Relaxed structures: MgTl2SnTe4

In MgTl2SnTe4, one Sn atom in 4 was replaced by Sb or Pb. All runs used one cell of 32 atoms, in which the atoms and the lattice relaxed.

Sb substituting for Sn in MgTl2SnTe4 (I-42m), 1 in 4, spin-polarized, relaxed in r2SCAN:
{"group": "I-4m2", "cell": {"a": 12.241, "c": 14.464}, "sites": [["Mg", "4e", 0, 0, 0.2517], ["Mg", "4f", 0, 0.5, 0.5005], ["Sb", "2a", 0, 0, 0], ["Sn", "2b", 0, 0, 0.5], ["Sn", "2c", 0, 0.5, 0.25], ["Sn", "2d", 0, 0.5, 0.75], ["Te", "8i", 0, 0.1766, 0.6208], ["Te", "8i", 0, 0.1793, 0.1274], ["Te", "8i", 0, 0.324, 0.8717], ["Te", "8i", 0, 0.3243, 0.3721], ["Tl", "8g", 0.25, 0.25, 0], ["Tl", "8h", 0.2493, 0.2507, 0.25]]}

Sb substituting for Sn in MgTl2SnTe4 (I-42m), 1 in 4, spin-polarized, relaxed in PBEsol:
{"group": "I-4m2", "cell": {"a": 11.844, "c": 14.21}, "sites": [["Mg", "4e", 0, 0, 0.2507], ["Mg", "4f", 0, 0.5, 0.5006], ["Sb", "2a", 0, 0, 0], ["Sn", "2b", 0, 0, 0.5], ["Sn", "2c", 0, 0.5, 0.25], ["Sn", "2d", 0, 0.5, 0.75], ["Te", "8i", 0, 0.1846, 0.6221], ["Te", "8i", 0, 0.1881, 0.127], ["Te", "8i", 0, 0.3156, 0.8724], ["Te", "8i", 0, 0.316, 0.3727], ["Tl", "8g", 0.2495, 0.2495, 0], ["Tl", "8h", 0.2499, 0.2501, 0.75]]}

Pb substituting for Sn in MgTl2SnTe4 (I-42m), 1 in 4, relaxed in r2SCAN:
{"group": "I-4m2", "cell": {"a": 12.244, "c": 14.443}, "sites": [["Mg", "4e", 0, 0, 0.2517], ["Mg", "4f", 0, 0.5, 0.5], ["Pb", "2a", 0, 0, 0], ["Sn", "2b", 0, 0, 0.5], ["Sn", "2c", 0, 0.5, 0.25], ["Sn", "2d", 0, 0.5, 0.75], ["Te", "8i", 0, 0.1766, 0.6207], ["Te", "8i", 0, 0.1801, 0.1281], ["Te", "8i", 0, 0.3239, 0.3717], ["Te", "8i", 0, 0.3241, 0.8721], ["Tl", "8g", 0.2497, 0.2497, 0], ["Tl", "8h", 0.2496, 0.2504, 0.25]]}

Pb substituting for Sn in MgTl2SnTe4 (I-42m), 1 in 4, relaxed in PBEsol:
{"group": "I-4m2", "cell": {"a": 11.794, "c": 14.247}, "sites": [["Mg", "4e", 0, 0, 0.2508], ["Mg", "4f", 0, 0.5, 0.501], ["Pb", "2a", 0, 0, 0], ["Sn", "2b", 0, 0, 0.5], ["Sn", "2c", 0, 0.5, 0.25], ["Sn", "2d", 0, 0.5, 0.75], ["Te", "8i", 0, 0.1854, 0.6216], ["Te", "8i", 0, 0.1908, 0.1298], ["Te", "8i", 0, 0.3149, 0.8719], ["Te", "8i", 0, 0.3157, 0.3735], ["Tl", "8g", 0.2483, 0.2483, 0], ["Tl", "8h", 0.2488, 0.2512, 0.25]]}
